Relaxed surfaces of CuZnGaSe3 (C2221)

Miller indices refer to the conventional cell with roughly a = 5.6 Å, b = 16.7 Å, c = 5.6 Å. A slab's termination, or an adsorbate's site, needn't be the most stable one. Unless it was free, the lattice is the bulk crystal's, which may come from another functional.

A (101) slab (12 Cu, 12 Ga, 36 Se and 12 Zn atoms), relaxed in r2SCAN+rVV10:
72
Lattice="7.9251 0 0 0 16.667 0 0 0 24.0962" pbc="T T F"
Se 4.907 0.026 6.717
Se 0.988 5.557 6.7
Se 1.002 11.06 6.947
Se 4.946 11.092 6.907
Se 0.989 0.092 7.076
Se 4.995 5.59 7.066
Zn 2.875 4.533 7.605
Zn 7.075 4.472 7.639
Ga 2.995 10.022 7.636
Cu 6.912 10.056 7.635
Ga 6.807 15.77 7.642
Cu 3.038 15.699 7.665
Cu 0.967 6.605 8.843
Cu 5.01 1.073 8.853
Zn 0.974 12.453 8.929
Zn 4.972 12.406 8.952
Ga 1.068 1.362 9.112
Se 3.097 2.663 9.091
Ga 4.99 6.905 9.067
Se 2.894 8.152 9.101
Se 7.025 8.208 9.083
Se 2.984 13.852 9.121
Se 6.914 13.879 9.081
Se 6.917 2.632 9.169
Se 1.017 5.482 10.999
Cu 2.946 9.658 10.974
Se 0.979 11.042 10.97
Se 4.953 10.995 10.99
Se 4.953 16.61 11.01
Zn 3.011 4.058 11.11
Zn 6.922 4.094 11.144
Se 4.95 5.541 11.088
Ga 6.95 9.619 11.06
Ga 2.955 15.22 11.118
Cu 6.945 15.265 11.051
Se 0.983 16.642 11.122
Ga 4.938 1.285 13.036
Ga 1.007 6.887 12.978
Cu 4.943 6.931 13.045
Se 2.98 8.309 12.974
Zn 0.951 12.392 12.986
Zn 4.965 12.427 12.953
Se 6.937 13.875 13.008
Cu 1.017 1.325 13.123
Se 2.983 2.709 13.126
Se 6.935 2.662 13.106
Se 6.935 8.276 13.086
Se 2.946 13.815 13.097
Se 4.971 10.966 14.927
Se 0.978 5.519 14.975
Se 4.974 5.545 15.015
Ga 2.895 9.695 14.984
Se 0.866 10.997 15.006
Ga 6.898 15.238 15.029
Se 1.069 16.485 14.995
Se 4.862 16.541 15.013
Zn 6.915 4.072 15.144
Zn 2.989 4.12 15.168
Cu 6.877 9.406 15.244
Cu 2.995 14.939 15.253
Cu 0.925 7.365 16.431
Ga 0.967 1.688 16.46
Cu 4.975 1.722 16.461
Ga 5.081 7.437 16.454
Zn 4.813 12.805 16.457
Zn 1.088 12.866 16.491
Se 2.974 8.426 17.02
Se 6.893 13.923 17.03
Se 2.96 2.727 17.15
Se 6.942 2.759 17.189
Se 6.981 8.359 17.379
Se 2.975 13.891 17.396

A (130) slab (6 Cu, 6 Ga, 18 Se and 6 Zn atoms), relaxed in r2SCAN+rVV10:
36
Lattice="5.5895 0 0 0 11.8519 0 0 0 24.0923" pbc="T T F"
Se 5.581 1.086 6.743
Se 5.568 5.022 7.002
Se 0.085 9.012 6.986
Ga 4.561 2.95 7.615
Cu 4.594 11.021 7.624
Zn 4.505 7.076 7.694
Cu 1.094 1.072 8.857
Zn 1.373 5.024 9.017
Ga 1.3 9.08 9.026
Se 2.704 11.056 9.041
Se 2.701 2.97 9.103
Se 2.679 7.058 9.202
Se 5.494 1.076 10.968
Se 5.544 5.043 11.046
Ga 4.095 10.944 11.032
Zn 4.089 3.074 11.141
Cu 4.17 7.012 11.088
Se 5.539 8.985 11.068
Zn 1.294 1.054 12.951
Se 2.744 6.994 13.025
Cu 1.376 8.967 13.004
Se 2.749 10.936 13.046
Se 2.699 3.052 13.125
Ga 1.301 5.036 13.06
Se 5.473 8.922 14.89
Se 5.496 1.157 14.989
Se 5.499 4.923 15.051
Ga 4.095 6.9 15.066
Zn 4.167 10.956 15.076
Cu 3.889 3.056 15.235
Zn 1.71 8.904 16.399
Ga 1.766 1.177 16.477
Cu 1.799 4.959 16.468
Se 2.88 6.967 17.106
Se 2.773 10.957 17.091
Se 2.786 3.042 17.349

A (031) slab (12 Cu, 12 Ga, 36 Se and 12 Zn atoms), relaxed in r2SCAN+rVV10:
72
Lattice="5.6182 0 0 0 23.6426 0 0 0 24.0563" pbc="T T F"
Se 1.432 1.898 6.817
Se 1.461 5.8 6.807
Se 1.469 9.787 6.928
Se 1.38 21.668 6.864
Se 1.476 13.75 6.955
Se 1.375 17.755 6.963
Zn 0.315 3.954 7.608
Cu 0.427 7.773 7.553
Cu 0.39 11.738 7.597
Ga 0.39 0.061 7.705
Zn 0.297 15.64 7.651
Ga 0.328 19.722 7.675
Cu 2.557 1.93 8.94
Zn 2.644 5.947 8.874
Ga 2.679 9.748 8.922
Cu 2.648 21.684 8.935
Se 4.184 7.826 9.024
Ga 2.691 13.564 9
Zn 2.77 17.624 8.994
Se 4.075 3.841 9.121
Se 4.189 11.714 9.068
Se 4.093 15.643 9.144
Se 4.087 19.723 9.115
Se 4.104 23.622 9.123
Se 1.361 1.931 11.031
Se 1.378 5.824 11.029
Se 1.362 9.804 11.001
Cu 5.541 11.719 11.042
Se 1.291 13.724 11.008
Se 1.301 17.678 10.983
Se 1.322 21.68 10.968
Ga 5.52 0.035 11.129
Ga 5.503 3.954 11.086
Zn 5.539 7.834 11.051
Cu 5.551 15.676 11.055
Zn 5.547 19.678 11.128
Ga 2.711 17.589 12.928
Zn 2.738 21.589 12.928
Cu 2.742 1.948 13.001
Se 4.101 3.901 13.049
Cu 2.732 5.906 13.014
Zn 2.73 9.79 13.006
Se 4.187 11.8 13.028
Ga 2.694 13.67 12.971
Se 4.17 15.693 13.025
Se 4.171 7.82 13.056
Se 4.131 19.587 13.089
Se 4.11 23.588 13.073
Se 1.284 1.981 14.912
Se 1.266 13.784 14.935
Se 1.295 17.645 14.933
Se 1.278 21.544 14.941
Se 1.38 5.911 14.989
Se 1.375 9.798 15.032
Zn 5.579 0 15.062
Ga 5.5 4.06 15.056
Ga 5.488 7.877 15.134
Cu 5.366 15.694 15.116
Cu 5.457 19.583 15.122
Zn 5.453 11.677 15.182
Zn 3.106 1.984 16.405
Zn 3.124 13.67 16.449
Ga 3.199 17.564 16.352
Ga 3.137 21.545 16.381
Cu 3.199 5.886 16.46
Cu 3.236 9.851 16.503
Se 4.286 3.874 17.101
Se 4.278 7.838 17.128
Se 4.184 23.512 17.093
Se 4.27 11.824 17.249
Se 4.241 15.726 17.24
Se 4.189 19.599 17.192

A (021) slab (6 Cu, 6 Ga, 18 Se and 6 Zn atoms), relaxed in r2SCAN+rVV10 with the first 14 atoms held:
36
Lattice="5.6182 0 0 -2.8091 10.0345 0 0 0 27.6526" pbc="T T F"
Cu 0 3.486 11.299
Se 1.386 5.398 11.712
Zn 0 7.378 12.053
Se 1.423 9.32 12.447
Ga 2.809 1.203 12.829
Se 4.249 3.114 13.231
Ga 2.809 5.024 13.632
Se -1.386 6.942 14.014
Zn 2.809 8.883 14.408
Se 1.386 0.829 14.749
Cu 0 2.742 15.163
Se 1.369 4.67 15.552
Cu 0 6.599 15.941
Se 1.386 8.511 16.354
Se 1.429 2.265 6.983
Se 1.463 6.259 7.723
Zn 0.387 4.096 7.951
Se 4.322 0.069 8.381
Ga 0.383 8.096 8.721
Ga 2.731 1.869 8.865
Se 4.166 3.805 9.428
Zn 2.81 5.764 9.726
Se -1.472 7.798 10.146
Cu 2.692 9.748 10.437
Se 1.385 1.551 10.902
Zn 2.788 0.405 16.697
Se 4.15 2.421 17.053
Ga 2.772 4.388 17.541
Se -1.375 6.285 17.868
Ga 2.694 8.115 18.368
Se 1.305 0.075 18.62
Zn 0.296 2.291 18.607
Cu 0.418 6.151 19.362
Se 1.526 4.025 19.546
Cu 0.086 8.994 19.754
Se 1.746 7.724 20.505

A (120) slab (10 Cu, 10 Ga, 30 Se and 10 Zn atoms), relaxed in r2SCAN+rVV10:
60
Lattice="5.5895 0 0 0 20.1009 0 0 0 25.8449" pbc="T T F"
Se 2.76 2.355 7.108
Se 2.759 18.559 7.605
Se 0.232 8.421 7.713
Ga 1.768 0.504 8.096
Se 2.907 14.716 8.342
Cu 4.248 9.858 8.367
Se 0.033 4.617 8.464
Zn 1.741 16.724 8.719
Zn 4.518 6.691 8.782
Ga 4.167 2.767 8.959
Se 5.46 0.737 9.509
Se 2.65 10.963 9.481
Cu 1.644 13.176 9.473
Cu 3.984 18.91 9.639
Ga 1.324 8.931 9.806
Se 5.494 17.067 10.223
Se 2.691 6.965 10.283
Zn 4 15.085 10.438
Zn 1.331 4.891 10.495
Se 2.792 3.022 10.968
Se 5.475 13.163 10.98
Cu 1.337 1.136 11.36
Ga 4.157 11.194 11.419
Se 2.719 19.299 11.684
Se 5.544 9.236 11.797
Cu 4.161 7.306 12.147
Ga 1.284 17.4 12.192
Se 5.558 5.393 12.491
Se 2.744 15.49 12.533
Zn 4.148 3.427 12.937
Zn 1.353 13.533 12.908
Se 5.539 1.47 13.312
Se 2.763 11.567 13.353
Cu 1.366 9.655 13.698
Ga 4.078 19.661 13.653
Se 2.749 7.724 14.048
Se 5.513 17.762 14.161
Ga 1.362 5.767 14.426
Cu 4.132 15.824 14.485
Se 2.68 3.797 14.865
Se 5.587 13.938 14.877
Zn 1.206 1.875 15.406
Zn 4.125 12.07 15.35
Se 5.486 9.995 15.562
Se 2.699 19.994 15.622
Ga 4.119 8.029 16.039
Cu 1.189 18.151 16.206
Se 2.665 16.223 16.336
Cu 4.439 3.784 16.372
Se 5.444 5.997 16.364
Ga 1.372 14.194 16.886
Zn 4.536 0.236 17.126
Zn 1.723 10.269 17.062
Se 2.827 12.344 17.381
Se 0.112 2.245 17.503
Cu 1.454 7.103 17.478
Ga 4.562 16.456 17.749
Se 3.027 8.54 18.132
Se 5.554 18.503 18.24
Se 5.555 14.605 18.737

A (130) slab (6 Cu, 6 Ga, 18 Se and 6 Zn atoms), relaxed in r2SCAN+rVV10:
36
Lattice="5.5895 0 0 0 11.8519 0 0 0 24.0658" pbc="T T F"
Se 2.864 6.909 6.834
Se 2.736 10.883 6.827
Se 2.838 2.933 7.05
Cu 1.796 4.985 7.6
Zn 1.732 8.828 7.558
Ga 1.74 0.935 7.716
Zn 4.014 6.919 8.921
Cu 3.964 10.841 8.891
Se 5.44 0.919 9.143
Ga 4.177 3.02 9.057
Se 5.54 4.981 9.056
Se 5.483 8.934 9.1
Cu 1.335 0.959 11.031
Se 2.748 2.913 11.023
Se 2.71 10.846 10.973
Zn 1.358 4.934 11.051
Se 2.742 6.937 11.061
Ga 1.282 8.874 11.091
Se 5.537 0.92 13.005
Zn 4.153 2.923 13.015
Se 5.543 4.944 13.042
Cu 4.13 6.898 13.035
Ga 4.076 10.835 12.975
Se 5.505 8.863 13.093
Se 2.645 6.938 14.923
Se 2.745 2.876 15.01
Ga 1.382 4.837 15.009
Se 2.688 10.775 14.966
Zn 1.22 0.938 15.144
Cu 1.169 8.868 15.175
Ga 4.534 6.922 16.349
Cu 4.591 2.872 16.465
Zn 4.526 10.881 16.507
Se 0.043 4.924 17.015
Se 0.069 0.948 17.232
Se 5.53 8.826 17.239

A (150) slab (8 Cu, 8 Ga, 24 Se and 8 Zn atoms), relaxed in r2SCAN+rVV10:
48
Lattice="5.5895 0 0 0 16.3318 0 0 0 26.9874" pbc="T T F"
Se 0.265 11.965 7.452
Se 5.581 15.752 8.141
Zn 4.24 10.596 8.26
Cu 4.626 13.657 8.575
Se 2.542 9.287 8.985
Se 5.557 3.191 9.293
Ga 4.551 1.041 9.4
Ga 1.413 11.358 9.507
Se 2.74 13.351 9.951
Cu 1.116 15.213 10.172
Se 0.049 7.05 10.25
Zn 4.474 5.006 10.465
Cu 4.156 8.889 10.758
Se 2.699 0.683 10.85
Zn 1.366 2.705 11.25
Se 5.517 10.826 11.376
Se 2.648 4.642 11.92
Ga 4.131 12.767 11.853
Se 5.526 14.711 12.227
Ga 1.256 6.663 12.264
Se 2.782 8.48 12.742
Zn 4.11 0.279 12.835
Se 5.534 2.23 13.219
Cu 1.368 10.343 13.263
Cu 4.163 4.153 13.724
Se 2.739 12.265 13.769
Se 5.577 6.015 14.246
Zn 1.315 14.216 14.153
Ga 4.051 7.833 14.724
Se 2.731 16.116 14.761
Ga 1.336 1.728 15.134
Se 5.443 9.853 15.068
Se 2.722 3.67 15.611
Zn 4.161 11.79 15.737
Se 5.494 13.812 16.137
Cu 1.361 5.606 16.23
Zn 1.68 9.49 16.522
Se 2.844 7.445 16.737
Cu 3.911 15.614 16.815
Se 5.535 1.144 17.037
Ga 4.207 3.138 17.481
Ga 1.756 13.454 17.587
Se 2.763 11.304 17.694
Se 5.336 5.208 18.002
Cu 1.831 0.839 18.413
Zn 1.445 3.9 18.727
Se 2.786 15.075 18.847
Se 3.06 2.53 19.535

A (010) slab (4 Cu, 4 Ga, 12 Se and 4 Zn atoms), relaxed in r2SCAN+rVV10:
24
Lattice="5.5895 0 0 0 5.6182 0 0 0 30.7452" pbc="T T F"
Zn 4.192 0 8.354
Se 0.246 1.545 8.372
Se 2.549 4.073 8.372
Cu 4.192 2.809 9.675
Ga 1.397 0 9.864
Se 2.833 1.447 11.196
Se 5.552 4.172 11.196
Ga 4.192 0 12.585
Cu 1.397 2.809 12.56
Se 0.005 1.424 13.947
Se 2.79 4.195 13.947
Zn 1.397 0 15.358
Zn 4.192 2.809 15.387
Se 2.799 1.386 16.798
Se 5.585 4.233 16.798
Cu 4.192 0 18.185
Ga 1.397 2.809 18.16
Se 0.038 1.362 19.549
Se 2.757 4.256 19.549
Ga 4.192 2.809 20.882
Cu 1.397 0 21.07
Se 3.041 1.264 22.374
Zn 1.397 2.809 22.392
Se 5.344 4.354 22.374
